Relaxed point defects in SbNaO2 (C2/c)

Each is one defect in a periodic cell, named by the atoms that it adds and removes. Nearby atoms may have rearranged, and its site needn't be the most stable one. Unless it was free, the lattice is the bulk crystal's, which may come from another functional.

One interstitial Na atom (Na33O64Sb32, charge +1), loosely relaxed in r2SCAN+rVV10:
129
Lattice="10.9834 0 -0.016 3.6948 0 11.5998 1.8474 -16.1751 5.7999" pbc="T T T"
Na 2.533 -2.773 1.441
Na 8.033 -2.781 1.435
Na 5.281 -1.006 1.434
Na 10.769 -1.006 1.424
O 11.744 -6.307 2.54
O 9.001 -5.382 2.631
O 3.496 -5.342 2.595
O 6.28 -6.041 2.659
O 9.371 -1.514 3.147
O 1.136 -2.387 3.183
O 6.62 -2.35 3.165
O 3.874 -1.476 3.167
Sb 7.555 -11.402 4.34
Sb 2.01 -11.309 4.313
Na 2.11 -4.755 4.349
Sb 4.823 -2.759 4.337
Sb 10.316 -2.789 4.33
Sb 2.068 -1.07 4.336
Sb 7.583 -1.065 4.326
Sb 4.809 -9.692 4.351
Sb 10.229 -9.622 4.374
Na 4.822 -6.414 4.353
Na 10.326 -6.36 4.377
Na 7.576 -4.735 4.353
O 5.803 -10.938 5.532
O 11.286 -10.807 5.531
O 3.095 -10.194 5.545
O 8.574 -10.187 5.548
O 3.042 -2.323 5.516
O 8.531 -2.345 5.5
O 5.794 -1.498 5.51
O 11.275 -1.518 5.501
O 6.159 -14.742 6.039
O 11.656 -14.732 6.037
O 3.408 -13.894 6.041
O 8.905 -13.93 6.041
O 3.344 -6.022 6.029
O 8.835 -6.026 6.031
O 6.136 -5.325 6.034
O 11.631 -5.306 6.029
Sb 4.373 -15.176 7.205
Sb 9.875 -15.174 7.233
Sb 7.125 -13.474 7.213
Sb 12.613 -13.456 7.204
Na 4.365 -11.493 7.242
Na 7.12 -9.851 7.248
Na 12.611 -9.804 7.243
Sb 7.131 -6.553 7.232
Sb 12.623 -6.538 7.222
Sb 4.395 -4.832 7.223
Sb 9.868 -4.835 7.239
Na 7.129 -2.782 7.237
Na 12.62 -2.81 7.233
Na 4.375 -1.042 7.24
Na 9.88 -1.032 7.238
Na 9.888 -11.484 7.251
O 8.074 -14.757 8.389
O 13.562 -14.738 8.375
O 5.325 -13.894 8.376
O 10.821 -13.865 8.381
O 5.425 -6.024 8.433
O 10.918 -6.025 8.433
O 8.123 -5.321 8.429
O 13.61 -5.296 8.411
O 5.66 -10.182 8.94
O 11.139 -10.203 8.946
O 8.435 -10.96 8.974
O 2.956 -10.849 8.976
O 5.732 -2.364 8.985
O 11.213 -2.329 8.964
O 2.986 -1.515 8.982
O 8.47 -1.475 8.977
Na 6.672 -15.253 10.113
Na 12.15 -15.201 10.112
Na 3.905 -13.526 10.103
Na 9.403 -13.42 10.109
Sb 9.42 -9.682 10.132
Sb 3.992 -9.611 10.097
Na 3.931 -6.359 10.08
Na 9.441 -6.411 10.107
Na 12.151 -4.77 10.117
Na 6.677 -4.744 10.117
Sb 9.428 -2.757 10.14
Sb 6.67 -1.065 10.146
Sb 12.183 -1.067 10.14
Sb 6.67 -11.387 10.165
Sb 12.214 -11.31 10.194
Sb 3.934 -2.796 10.152
O 10.427 -10.881 11.348
O 13.125 -2.376 11.297
O 7.641 -2.333 11.318
O 4.89 -1.527 11.331
O 10.395 -1.498 11.32
O 4.935 -10.787 11.379
O 7.739 -10.211 11.354
O 13.232 -10.032 11.374
O 5.264 -14.761 11.839
O 10.742 -14.731 11.838
O 8.005 -13.904 11.841
O 13.497 -13.947 11.83
O 7.985 -6.047 11.811
O 5.259 -5.406 11.83
O 13.498 -6.304 11.908
O 10.765 -5.347 11.865
Sb 8.962 -15.177 13.019
Sb 14.465 -15.209 13.008
Sb 6.22 -13.474 12.998
Sb 11.724 -13.488 13.018
Na 8.977 -11.517 13.046
Na 14.465 -8.266 13.016
Sb 6.321 -6.618 12.97
Sb 14.474 -4.978 13.021
Sb 8.981 -4.834 13.031
Na 14.483 -11.571 13.054
Na 6.323 -9.887 13.06
Na 11.626 -9.892 13.05
Sb 11.639 -6.606 13.1
O 15.39 -13.877 14.148
O 12.662 -14.789 14.178
O 7.17 -14.73 14.192
O 9.919 -13.886 14.181
O 13 -10.852 14.728
O 10.196 -10.227 14.737
O 4.694 -10.047 14.708
O 7.507 -10.92 14.755
Na 5.784 -15.209 15.927
Na 11.247 -15.243 15.908
Na 14.005 -13.537 15.915
Na 8.5 -13.415 15.912

One interstitial Sb atom (Na32O64Sb33, charge +3), loosely relaxed in r2SCAN+rVV10:
129
Lattice="10.9834 0 -0.016 3.6948 0 11.5998 1.8474 -16.1751 5.7999" pbc="T T T"
Na 2.546 -2.805 1.426
Sb 8.014 -2.594 1.417
Na 5.136 -0.742 1.391
Na 10.902 -0.749 1.435
O 3.581 -5.213 2.598
O 6.371 -6.194 2.658
O 0.886 -5.925 2.661
O 9.067 -5.558 2.667
O 9.262 -1.592 2.844
O 6.618 -1.885 2.866
O 1.051 -2.273 3.129
O 3.742 -1.418 3.098
Sb 10.406 -9.581 4.232
Sb 10.249 -2.768 4.211
Sb 2.091 -11.324 4.321
Sb 7.565 -11.212 4.33
Na 7.586 -7.963 4.296
Na 10.454 -6.369 4.336
Na 4.737 -6.299 4.307
Na 7.606 -4.765 4.322
Na 2.07 -4.684 4.305
Sb 4.708 -2.608 4.308
Sb 1.962 -0.975 4.307
Sb 7.516 -0.858 4.329
Sb 4.748 -9.557 4.393
O 8.366 -2.367 5.259
O 5.709 -1.209 5.31
O 8.539 -9.881 5.436
O 11.105 -1.439 5.398
O 5.792 -10.795 5.523
O 11.285 -10.837 5.467
O 3.078 -10.108 5.544
O 2.983 -2.28 5.458
O 11.64 -14.645 6.016
O 3.422 -13.796 6.044
O 8.79 -6.109 5.971
O 3.317 -5.901 5.995
O 6.11 -5.276 6.012
O 11.609 -5.233 6.003
O 6.186 -14.641 6.058
O 8.913 -13.73 6.053
Sb 4.379 -15.072 7.209
Sb 9.852 -15.04 7.192
Sb 12.603 -13.38 7.204
Sb 7.109 -13.349 7.248
Na 4.376 -11.395 7.243
Na 9.869 -11.33 7.197
Na 12.604 -9.752 7.227
Sb 12.618 -6.47 7.187
Sb 9.816 -4.857 7.156
Sb 4.359 -4.737 7.208
Na 12.542 -2.887 7.215
Na 7.219 -2.809 7.249
Na 4.368 -0.755 7.229
Na 7.12 -9.793 7.276
Sb 7.032 -6.515 7.257
Na 9.922 -0.804 7.277
O 13.545 -14.707 8.34
O 8.07 -14.66 8.383
O 5.313 -13.803 8.399
O 10.829 -13.829 8.395
O 10.88 -5.99 8.378
O 5.372 -5.933 8.431
O 8.083 -5.286 8.382
O 13.58 -5.186 8.367
O 2.943 -10.852 8.928
O 8.433 -10.869 8.925
O 5.637 -10.136 8.926
O 11.129 -10.138 8.9
O 5.757 -2.297 8.997
O 8.572 -1.508 9.002
O 11.305 -2.299 9.113
O 3.031 -1.233 9.143
Na 6.645 -15.057 10.121
Na 12.178 -14.919 10.135
Na 9.408 -13.251 10.116
Na 3.951 -13.249 10.137
Sb 6.672 -11.323 10.133
Sb 12.178 -11.331 10.086
Sb 3.932 -9.619 10.128
Sb 9.426 -9.638 10.117
Na 9.377 -6.455 10.067
Na 3.942 -6.368 10.129
Na 12.124 -4.901 10.101
Na 6.688 -4.743 10.132
Sb 4.043 -2.625 10.148
Sb 6.785 -0.998 10.147
Sb 12.213 -0.852 10.098
Sb 9.476 -2.794 10.204
O 4.921 -10.865 11.314
O 10.403 -10.898 11.291
O 13.209 -10.154 11.307
O 7.717 -10.137 11.329
O 7.72 -2.283 11.328
O 5.01 -1.438 11.361
O 13.095 -1.909 11.554
O 10.467 -1.621 11.575
O 8.015 -13.866 11.838
O 13.525 -13.774 11.843
O 13.441 -6.061 11.802
O 7.923 -5.948 11.79
O 10.706 -5.579 11.777
O 5.268 -14.696 11.875
O 10.774 -14.631 11.867
O 5.21 -5.178 11.855
Sb 9.002 -15.076 13.043
Sb 14.458 -15.068 13.005
Sb 6.246 -13.405 13.021
Sb 11.725 -13.335 13.015
Na 14.475 -11.41 12.988
Na 8.956 -11.34 13.024
Na 11.721 -9.878 12.966
Na 6.236 -9.74 12.998
Sb 11.799 -6.711 12.963
Sb 6.238 -6.437 13.014
Sb 9.092 -4.932 13.026
Sb 14.415 -4.848 13.046
O 7.195 -14.707 14.182
O 12.667 -14.636 14.175
O 9.919 -13.754 14.194
O 15.429 -13.823 14.189
O 13.052 -10.835 14.729
O 4.783 -10.127 14.693
O 7.563 -10.818 14.762
O 10.301 -9.894 14.797
Na 5.804 -15.055 15.926
Na 11.267 -14.853 15.908
Na 8.513 -13.268 15.922
Na 14.037 -13.247 15.915

O in place of one Na atom (Na31O65Sb32, charge +1), loosely relaxed in r2SCAN+rVV10:
128
Lattice="10.9834 0 -0.016 3.6948 0 11.5998 1.8474 -16.1751 5.7999" pbc="T T T"
Na 2.297 -2.976 1.271
Na 7.857 -2.828 1.393
Na 5.166 -1.084 1.445
Na 10.657 -1.071 1.435
O 11.687 -6.085 2.613
O 3.407 -5.35 2.646
O 6.197 -6.012 2.659
O 8.906 -5.349 2.656
O 1.078 -2.303 3.128
O 6.398 -2.131 3.149
O 9.193 -1.711 3.064
O 3.655 -1.018 3.45
Sb 7.65 -11.359 4.346
Na 10.203 -6.476 4.346
Na 1.955 -4.947 4.331
Sb 10.165 -2.862 4.327
Sb 7.585 -0.998 4.296
Sb 2.161 -11.431 4.371
Sb 4.889 -9.687 4.375
Sb 10.417 -9.712 4.417
Na 4.72 -6.435 4.354
Na 7.459 -4.838 4.351
Sb 4.712 -2.511 4.398
Sb 1.844 -1.108 4.409
O 8.461 -2.373 5.448
O 11.208 -1.568 5.479
O 11.391 -11.02 5.568
O 5.895 -10.907 5.564
O 3.184 -10.245 5.587
O 8.696 -10.208 5.586
O 5.793 -1.4 5.578
O 2.954 -2.035 5.693
O 6.206 -14.523 5.93
O 8.912 -13.922 6.005
O 3.239 -6.014 6.047
O 8.714 -6.023 6.031
O 11.506 -5.38 6.029
O 6.011 -5.278 6.029
O 11.699 -14.738 6.094
O 3.378 -14.09 6.082
Sb 4.637 -15.222 7.06
Sb 9.846 -15.136 7.244
Sb 7.197 -13.358 7.206
Na 7.199 -9.767 7.248
Sb 7.001 -6.508 7.244
Sb 4.274 -4.782 7.209
Sb 9.775 -4.844 7.23
Na 7.09 -2.688 7.244
Na 9.884 -0.803 7.218
Sb 12.651 -13.574 7.329
Na 4.464 -11.428 7.302
Na 9.938 -11.447 7.316
Na 12.691 -9.808 7.255
Sb 12.525 -6.535 7.275
Na 12.585 -2.8 7.342
Na 4.383 -0.812 7.323
O 13.583 -15.331 8.289
O 8.045 -14.742 8.342
O 5.297 -13.818 8.293
O 10.763 -13.716 8.278
O 5.307 -5.935 8.446
O 8.022 -5.282 8.422
O 13.483 -5.203 8.394
O 10.815 -6.004 8.461
O 5.712 -10.123 8.945
O 11.196 -10.131 8.948
O 11.135 -2.186 8.939
O 3.018 -10.872 8.981
O 8.484 -10.804 8.959
O 5.645 -2.261 8.952
O 2.898 -1.358 9.002
O 8.4 -1.429 8.96
O 13.962 -15.415 9.747
Na 6.654 -15.089 10.089
Sb 6.762 -11.314 10.141
Na 3.827 -6.319 10.135
Na 6.596 -4.699 10.127
Sb 3.84 -2.713 10.104
Sb 9.384 -2.722 10.088
Na 9.649 -13.48 10.231
Na 4.029 -13.209 10.215
Sb 12.233 -11.323 10.157
Sb 4.003 -9.611 10.154
Sb 9.497 -9.603 10.165
Na 9.325 -6.344 10.151
Na 12.075 -4.72 10.165
Sb 6.626 -1.042 10.159
Sb 12.093 -0.983 10.185
O 4.997 -10.85 11.34
O 10.478 -10.853 11.348
O 13.265 -10.113 11.343
O 7.561 -2.374 11.289
O 13.023 -2.348 11.277
O 4.814 -1.503 11.329
O 10.291 -1.472 11.331
O 7.783 -10.142 11.374
O 5.287 -14.662 11.815
O 7.838 -5.969 11.831
O 13.309 -5.998 11.822
O 10.84 -14.666 11.894
O 8.063 -13.852 11.891
O 5.147 -5.226 11.876
O 10.622 -5.216 11.89
O 13.676 -13.42 12.093
Sb 14.447 -15.032 12.883
Sb 9.054 -15.161 13.013
Na 9.029 -11.428 13.035
Na 14.506 -11.378 13.01
Sb 6.121 -6.545 12.997
Sb 11.582 -6.527 13.026
Sb 6.276 -13.495 13.082
Sb 11.73 -13.37 13.079
Na 6.287 -9.843 13.077
Na 11.777 -9.797 13.055
Sb 14.336 -4.851 13.064
Sb 8.843 -4.805 13.082
O 12.704 -14.757 14.138
O 7.219 -14.843 14.177
O 15.511 -14.118 14.256
O 9.933 -13.909 14.258
O 7.615 -10.949 14.788
O 13.097 -10.866 14.769
O 4.821 -10.223 14.797
O 10.297 -10.151 14.769
Na 5.773 -15.295 15.941
Na 11.28 -15.153 15.879
Na 14.081 -13.453 15.918
Na 8.49 -13.379 15.908

O in place of one Na atom (Na31O65Sb32, charge -1), loosely relaxed in r2SCAN+rVV10:
128
Lattice="10.9834 0 -0.016 3.6948 0 11.5998 1.8474 -16.1751 5.7999" pbc="T T T"
Na 2.515 -2.814 1.446
Na 8 -2.705 1.435
Na 5.261 -0.949 1.44
Na 10.788 -0.938 1.436
O 3.474 -5.221 2.647
O 6.248 -6.037 2.685
O 11.777 -5.986 2.728
O 8.964 -5.386 2.692
O 3.863 -1.502 3.147
O 9.334 -1.429 3.144
O 1.116 -2.304 3.161
O 6.604 -2.307 3.179
Sb 10.414 -9.679 4.24
Sb 2.137 -11.401 4.329
Sb 4.859 -9.68 4.327
Na 4.701 -6.414 4.344
Na 2.013 -4.586 4.329
Sb 4.818 -2.753 4.344
Sb 10.289 -2.713 4.307
Sb 2.087 -1.021 4.314
Sb 7.546 -1.01 4.34
Sb 7.653 -11.339 4.356
Na 7.505 -4.758 4.358
Na 10.37 -6.524 4.514
O 11.269 -11.1 5.321
O 5.866 -10.892 5.542
O 3.178 -10.202 5.487
O 8.666 -10.099 5.519
O 3.017 -2.319 5.49
O 8.506 -2.29 5.509
O 5.754 -1.47 5.526
O 11.236 -1.406 5.459
O 8.907 -13.997 6.03
O 3.151 -6.036 6.028
O 11.684 -14.758 6.082
O 6.169 -14.702 6.051
O 3.433 -13.838 6.099
O 11.658 -7.761 6.093
O 8.742 -5.851 6.053
O 5.98 -5.353 6.101
O 11.59 -4.758 6.203
Sb 12.377 -6.33 7.059
Na 12.51 -2.692 7.14
Sb 9.889 -15.235 7.215
Sb 4.398 -15.134 7.233
Sb 7.185 -13.473 7.236
Na 4.269 -11.297 7.211
Na 7.18 -9.862 7.228
Sb 7.069 -6.582 7.236
Na 7.059 -2.646 7.227
Na 4.321 -0.95 7.234
Na 9.841 -0.913 7.238
Sb 12.588 -13.456 7.283
Na 10.218 -10.783 7.261
Sb 4.265 -4.987 7.34
Sb 9.686 -4.695 7.349
O 8.102 -14.801 8.392
O 13.598 -14.744 8.41
O 10.85 -14.021 8.446
O 5.396 -13.932 8.439
O 10.821 -5.991 8.381
O 5.361 -6.174 8.482
O 13.56 -5.76 8.508
O 8.014 -5.395 8.509
O 5.712 -10.178 8.943
O 11.151 -2.263 8.923
O 2.936 -1.537 8.947
O 8.558 -10.752 8.954
O 5.667 -2.358 8.972
O 8.404 -1.469 8.968
O 3.093 -11.204 9.142
O 11.278 -10.019 9.116
Na 12.191 -15.223 10.143
Na 6.683 -15.137 10.141
Na 9.468 -13.429 10.132
Na 3.933 -13.327 10.1
Sb 6.807 -11.342 10.117
Sb 3.876 -2.814 10.127
Sb 9.394 -2.733 10.127
Sb 12.161 -1.05 10.117
Sb 12.202 -11.396 10.169
Sb 3.98 -9.793 10.179
Na 3.901 -6.612 10.241
Na 9.369 -6.43 10.165
Na 12.17 -4.915 10.187
Na 6.599 -4.816 10.195
Sb 6.607 -1.075 10.161
Sb 9.538 -9.606 10.252
O 13.07 -2.391 11.262
O 7.603 -2.342 11.31
O 4.842 -1.579 11.333
O 10.353 -1.466 11.301
O 5.055 -10.948 11.365
O 10.444 -10.926 11.411
O 13.277 -10.286 11.416
O 7.783 -10.158 11.37
O 5.304 -14.764 11.901
O 10.771 -14.754 11.872
O 8.041 -13.879 11.879
O 13.536 -13.91 11.858
O 13.384 -6.128 11.904
O 7.878 -6.027 11.874
O 5.157 -5.36 11.897
O 10.691 -5.408 11.866
Sb 14.481 -15.182 13.038
Sb 11.74 -13.481 13.04
Na 14.536 -11.493 13.046
Na 6.326 -9.841 13.049
Sb 8.958 -4.841 13.041
Sb 8.975 -15.163 13.055
Sb 6.236 -13.457 13.058
Na 9.032 -11.505 13.061
Na 11.773 -9.864 13.061
Sb 11.659 -6.622 13.109
Sb 6.177 -6.526 13.13
Sb 14.379 -4.886 13.093
O 12.663 -14.815 14.172
O 7.193 -14.739 14.224
O 9.936 -13.894 14.224
O 15.406 -13.89 14.215
O 7.626 -10.939 14.712
O 13.05 -10.927 14.702
O 4.839 -10.214 14.677
O 10.29 -10.189 14.739
Na 11.28 -15.168 15.939
Na 5.789 -15.057 15.962
Na 8.57 -13.307 15.979
Na 14.068 -13.256 16.027

O in place of one Na atom (Na31O65Sb32, charge -3), loosely relaxed in r2SCAN+rVV10:
128
Lattice="10.9834 0 -0.016 3.6948 0 11.5998 1.8474 -16.1751 5.7999" pbc="T T T"
Na 7.935 -2.87 1.438
Na 2.465 -2.689 1.433
Na 10.699 -1.065 1.394
Na 5.235 -0.982 1.456
O 6.289 -6.091 2.737
O 9.018 -5.449 2.718
O 11.795 -6.15 2.766
O 3.492 -5.444 2.791
O 6.55 -2.295 3.143
O 9.305 -1.615 3.117
O 1.083 -2.285 3.161
O 3.826 -1.526 3.179
Sb 10.414 -9.685 4.031
Sb 4.881 -9.733 4.146
Sb 2.128 -11.405 4.241
Sb 7.652 -11.377 4.265
Sb 10.317 -2.797 4.339
Sb 7.572 -1.09 4.325
Sb 4.804 -2.784 4.364
Sb 2.058 -1.048 4.36
Na 4.796 -6.51 4.481
Na 7.665 -4.969 4.454
Na 2.078 -4.863 4.536
Na 10.58 -6.653 4.751
O 3.128 -10.056 5.248
O 5.849 -10.963 5.349
O 11.315 -10.912 5.314
O 8.596 -9.981 5.302
O 2.982 -2.353 5.527
O 8.488 -2.404 5.485
O 5.752 -1.464 5.501
O 11.194 -1.411 5.451
O 8.889 -14.044 6.05
O 6.182 -5.512 6.03
O 6.163 -14.76 6.103
O 11.665 -14.777 6.088
O 3.388 -14.021 6.065
O 3.297 -6.03 6.21
O 8.885 -6.049 6.189
O 11.617 -8.013 6.318
O 11.688 -5.16 6.339
Na 6.964 -9.865 7.065
Na 10.098 -9.858 7.067
Na 12.936 -9.798 7.079
Sb 12.641 -13.47 7.234
Sb 4.414 -4.768 7.249
Sb 4.393 -15.191 7.3
Sb 9.901 -15.226 7.266
Sb 7.158 -13.48 7.261
Na 12.67 -2.997 7.344
Na 7.13 -2.87 7.276
Na 4.339 -1.114 7.274
Na 9.884 -1.066 7.264
Sb 12.505 -6.691 7.418
Sb 7.131 -6.573 7.367
Sb 9.869 -4.8 7.362
O 8.152 -14.723 8.462
O 13.652 -14.656 8.472
O 5.45 -14.007 8.491
O 10.921 -14.029 8.468
O 5.395 -5.982 8.494
O 8.039 -5.253 8.535
O 10.816 -5.964 8.638
O 2.99 -4.448 8.712
O 8.55 -10.496 8.804
O 3.053 -10.786 8.898
O 8.419 -1.578 8.918
O 5.797 -9.881 8.997
O 11.311 -9.934 8.998
O 5.653 -2.376 8.956
O 11.176 -2.302 8.962
O 2.971 -1.519 9.064
Sb 6.836 -11.249 9.94
Sb 12.295 -11.336 9.976
Na 4.019 -13.3 10.117
Na 3.848 -6.315 10.119
Sb 9.386 -2.77 10.147
Sb 6.592 -1.073 10.126
Sb 12.169 -1.075 10.148
Na 6.713 -15.215 10.167
Na 12.227 -15.175 10.167
Na 9.515 -13.428 10.152
Sb 4.05 -9.65 10.154
Sb 9.573 -9.576 10.224
Na 6.595 -4.77 10.248
Na 12.156 -4.704 10.195
Sb 3.898 -2.872 10.203
Na 9.358 -6.314 10.265
O 5.024 -11.07 11.174
O 10.47 -11.052 11.199
O 13.305 -10.309 11.336
O 7.834 -10.222 11.315
O 7.552 -2.372 11.287
O 13.01 -2.432 11.311
O 10.281 -1.424 11.287
O 4.849 -1.328 11.276
O 5.298 -14.761 11.889
O 10.773 -14.746 11.874
O 8.051 -13.86 11.912
O 13.554 -13.864 11.892
O 13.392 -6.051 11.885
O 7.905 -6.082 11.967
O 5.202 -5.461 11.968
O 10.708 -5.237 11.986
Na 9.036 -11.603 12.923
Na 14.513 -11.622 12.898
Na 6.309 -9.958 12.917
Na 11.789 -9.942 12.933
Sb 14.478 -15.2 13.032
Sb 8.97 -15.198 13.06
Sb 6.228 -13.488 13.081
Sb 11.724 -13.498 13.077
Sb 11.677 -6.584 13.08
Sb 6.196 -6.664 13.18
Sb 8.903 -4.887 13.194
Sb 14.456 -4.945 13.157
O 7.181 -14.788 14.222
O 12.666 -14.83 14.191
O 15.418 -13.956 14.242
O 9.936 -13.956 14.256
O 4.81 -10.333 14.509
O 10.301 -10.327 14.544
O 7.612 -11.029 14.595
O 13.09 -11.03 14.601
Na 5.807 -15.327 16.007
Na 11.289 -15.277 15.993
Na 14.059 -13.343 16.037
Na 8.57 -13.339 16.057

O in place of one Na atom (Na31O65Sb32, charge -2, atomic moments summing to 0.7 μB), loosely relaxed in r2SCAN+rVV10:
128
Lattice="10.9834 0 -0.016 3.6948 0 11.5998 1.8474 -16.1751 5.7999" pbc="T T T"
Na 2.511 -2.779 1.498
Na 8.016 -2.734 1.503
Na 5.285 -0.995 1.5
Na 10.772 -0.953 1.495
O 6.272 -6.081 2.708
O 11.773 -6.039 2.734
O 8.976 -5.377 2.698
O 3.487 -5.331 2.713
O 1.112 -2.326 3.227
O 6.606 -2.301 3.221
O 3.864 -1.487 3.234
O 9.352 -1.443 3.223
Sb 2.188 -11.4 4.232
Sb 7.684 -11.423 4.211
Sb 4.918 -9.726 4.288
Sb 10.415 -9.692 4.27
Na 4.78 -6.463 4.424
Na 2.046 -4.768 4.435
Na 7.587 -4.848 4.414
Sb 4.821 -2.767 4.401
Sb 10.295 -2.761 4.372
Sb 2.064 -1.061 4.418
Sb 7.561 -1.03 4.402
Na 10.513 -6.569 4.652
O 5.885 -11.075 5.357
O 11.362 -11.05 5.377
O 3.17 -10.147 5.369
O 8.66 -10.241 5.474
O 3.029 -2.343 5.574
O 8.516 -2.313 5.563
O 5.775 -1.503 5.587
O 11.264 -1.519 5.568
O 11.678 -14.679 6.014
O 3.442 -14.08 5.997
O 6.214 -14.752 6.078
O 8.936 -13.817 6.076
O 11.778 -7.865 6.089
O 3.277 -6.026 6.098
O 8.82 -5.968 6.118
O 6.107 -5.361 6.082
O 11.633 -5.013 6.253
Na 7.032 -9.999 7.126
Na 12.725 -9.783 7.06
Sb 4.43 -15.275 7.224
Sb 9.91 -15.092 7.223
Sb 12.749 -13.469 7.169
Na 9.943 -11.439 7.158
Sb 7.09 -13.455 7.3
Sb 7.092 -6.574 7.296
Sb 12.526 -6.505 7.258
Sb 4.33 -4.844 7.301
Na 12.583 -2.932 7.277
Na 7.107 -2.828 7.293
Na 4.385 -1.016 7.332
Na 9.884 -1.006 7.31
Sb 9.81 -4.788 7.359
O 13.617 -14.819 8.349
O 8.141 -14.709 8.429
O 10.901 -13.85 8.391
O 5.401 -14.079 8.464
O 5.361 -6.053 8.49
O 10.843 -6.019 8.522
O 8.035 -5.341 8.528
O 13.611 -5.136 8.478
O 11.222 -10.222 8.85
O 8.51 -10.935 8.885
O 3.049 -10.836 8.916
O 5.813 -9.948 9.025
O 5.709 -2.354 9.04
O 11.215 -2.335 9.035
O 8.457 -1.515 9.02
O 2.976 -1.45 9.069
Sb 12.322 -11.379 10.029
Na 6.708 -15.201 10.143
Na 12.174 -15.122 10.087
Na 3.99 -13.358 10.086
Na 9.476 -13.32 10.129
Sb 6.725 -11.33 10.083
Sb 9.536 -9.733 10.07
Sb 4.02 -9.597 10.095
Na 3.855 -6.379 10.177
Na 9.356 -6.443 10.197
Na 6.602 -4.791 10.204
Na 12.118 -4.801 10.181
Sb 3.904 -2.752 10.235
Sb 9.419 -2.778 10.203
Sb 6.678 -1.066 10.19
Sb 12.15 -1.031 10.191
O 10.5 -11.01 11.234
O 4.975 -10.894 11.282
O 7.827 -10.248 11.321
O 13.261 -10.174 11.293
O 7.631 -2.336 11.375
O 13.117 -2.283 11.387
O 4.895 -1.498 11.397
O 10.376 -1.508 11.384
O 5.258 -14.678 11.809
O 10.761 -14.683 11.815
O 13.526 -13.894 11.832
O 8.033 -13.895 11.851
O 13.386 -6.05 11.897
O 7.884 -6.047 11.906
O 10.682 -5.361 11.906
O 5.183 -5.333 11.939
Sb 8.992 -15.179 13.014
Sb 14.486 -15.185 12.984
Sb 6.245 -13.486 13.036
Sb 11.745 -13.473 13.022
Na 9.062 -11.492 12.974
Na 14.523 -11.426 12.953
Na 11.797 -9.858 12.959
Na 6.322 -9.839 12.977
Sb 6.174 -6.567 13.132
Sb 11.679 -6.597 13.097
Sb 8.941 -4.878 13.11
Sb 14.401 -4.872 13.136
O 7.137 -14.894 14.104
O 12.654 -14.844 14.124
O 9.909 -13.902 14.208
O 15.418 -13.926 14.187
O 7.637 -10.908 14.627
O 4.828 -10.224 14.64
O 10.339 -10.219 14.625
O 13.113 -10.924 14.651
Na 5.804 -15.22 15.922
Na 11.311 -15.092 15.941
Na 14.127 -13.285 15.978
Na 8.659 -13.232 16.11
